Relaxed surfaces of GeSb2Te4 (C2/m)

Miller indices refer to the conventional cell with roughly a = 14.1 Å, b = 4.3 Å, c = 7.4 Å, beta = 100.0°. A slab's termination, or an adsorbate's site, needn't be the most stable one. Unless it was free, the lattice is the bulk crystal's, which may come from another functional.

A (001) slab (2 Ge, 4 Sb and 8 Te atoms), relaxed in r2SCAN+rVV10:
14
Lattice="4.2425 0 0 2.1213 7.1283 0 0 0 27.0375" pbc="T T F"
Te 4.239 2.407 7.151
Sb 2.121 4.176 8.085
Te 4.238 6.644 8.931
Ge 4.242 1.254 9.786
Te 2.12 3.249 10.749
Sb 4.241 5.512 11.658
Te 4.242 0.221 12.612
Te 4.243 3.827 14.426
Sb 2.123 5.663 15.379
Te 2.122 0.798 16.289
Ge 4.243 2.794 17.251
Te 2.126 4.532 18.107
Sb 4.243 6.999 18.952
Te 4.246 1.641 19.886

A (10-1) slab (4 Ge, 8 Sb and 16 Te atoms), relaxed in r2SCAN+rVV10:
28
Lattice="4.2425 0 0 0 14.8427 0 0 0 28.432" pbc="T T F"
Te 0 2.386 7.11
Te 2.121 13.766 7.153
Ge 0 0.091 8.667
Sb 2.121 3.426 8.88
Sb 2.121 11.593 8.951
Te 2.121 1.219 10.641
Te 2.121 8.476 10.687
Te 0 12.512 10.669
Te 0 5.065 10.788
Ge 2.121 6.192 12.44
Sb 0 9.587 12.422
Sb 0 2.721 12.561
Te 0 14.753 14.121
Te 0 7.328 14.243
Te 2.121 11.268 14.189
Te 2.121 3.843 14.311
Sb 2.121 1.033 15.871
Sb 2.121 9.009 16.01
Ge 0 12.405 15.992
Te 2.121 13.532 17.644
Te 0 10.121 17.745
Te 0 2.535 17.791
Te 2.121 6.084 17.763
Sb 0 7.004 19.481
Sb 0 0.328 19.552
Ge 2.121 3.663 19.765
Te 2.121 1.368 21.322
Te 0 4.831 21.279

A (201) slab (6 Ge, 12 Sb and 24 Te atoms), relaxed in r2SCAN+rVV10:
42
Lattice="8.4851 0 0 2.1213 11.2059 0 0 0 28.2651" pbc="T T F"
Ge 2.117 10.97 7.362
Te 4.214 9.249 7.663
Te 8.506 9.243 7.662
Sb 2.122 7.057 8.501
Sb 6.361 6.749 8.59
Te 4.211 4.877 8.993
Te 8.511 4.883 8.99
Te 8.481 0.913 9.915
Te 4.239 0.908 10.025
Sb 4.281 10.126 10.459
Sb 8.435 10.096 10.461
Te 2.117 7.818 11.225
Te 6.364 7.822 11.221
Ge 4.232 5.625 11.671
Ge 8.496 5.662 11.668
Te 2.12 3.787 12.282
Te 6.36 3.798 12.279
Sb 4.271 1.495 13.076
Sb 8.464 1.44 13.2
Te 4.248 10.715 13.614
Te 8.479 10.683 13.622
Te 4.249 6.756 14.643
Te 8.479 6.724 14.652
Sb 2.142 4.794 15.065
Sb 6.336 4.739 15.189
Te 4.246 2.436 15.987
Te 8.487 2.446 15.983
Ge 2.11 0.571 16.597
Ge 6.375 0.608 16.594
Te 2.126 9.621 17.04
Te 6.363 9.618 17.044
Sb 4.293 7.343 17.804
Sb 8.447 7.313 17.806
Te 6.367 5.325 18.24
Te 2.126 5.32 18.35
Te 2.095 1.351 19.275
Te 6.395 1.357 19.272
Sb 6.366 10.69 19.675
Sb 2.121 10.382 19.764
Te 4.222 8.196 20.603
Te 8.514 8.19 20.602
Ge 2.126 6.47 20.903

A (100) slab (4 Ge, 8 Sb and 16 Te atoms), relaxed in r2SCAN+rVV10:
28
Lattice="7.4515 0 0 0 8.4851 0 0 0 28.301" pbc="T T F"
Ge 7.375 0 7.497
Te 2.412 0 8.756
Te 6.232 2.115 8.815
Te 2.498 4.243 8.849
Te 6.232 6.37 8.815
Sb 1.221 2.199 10.446
Sb 1.221 6.286 10.446
Sb 5.043 0 10.83
Sb 4.879 4.243 10.951
Te 7.43 0 12.525
Te 3.694 2.095 12.522
Te 7.437 4.243 12.506
Te 3.694 6.39 12.522
Ge 6.161 2.078 14.151
Ge 6.161 6.407 14.151
Te 4.892 0 15.776
Te 1.176 2.095 15.779
Te 4.884 4.243 15.795
Te 1.176 6.39 15.779
Sb 7.443 4.243 17.35
Sb 7.278 0 17.471
Sb 3.649 2.199 17.855
Sb 3.649 6.286 17.855
Te 2.458 0 19.545
Te 6.089 2.115 19.486
Te 2.372 4.243 19.452
Te 6.089 6.37 19.486
Ge 4.947 0 20.804
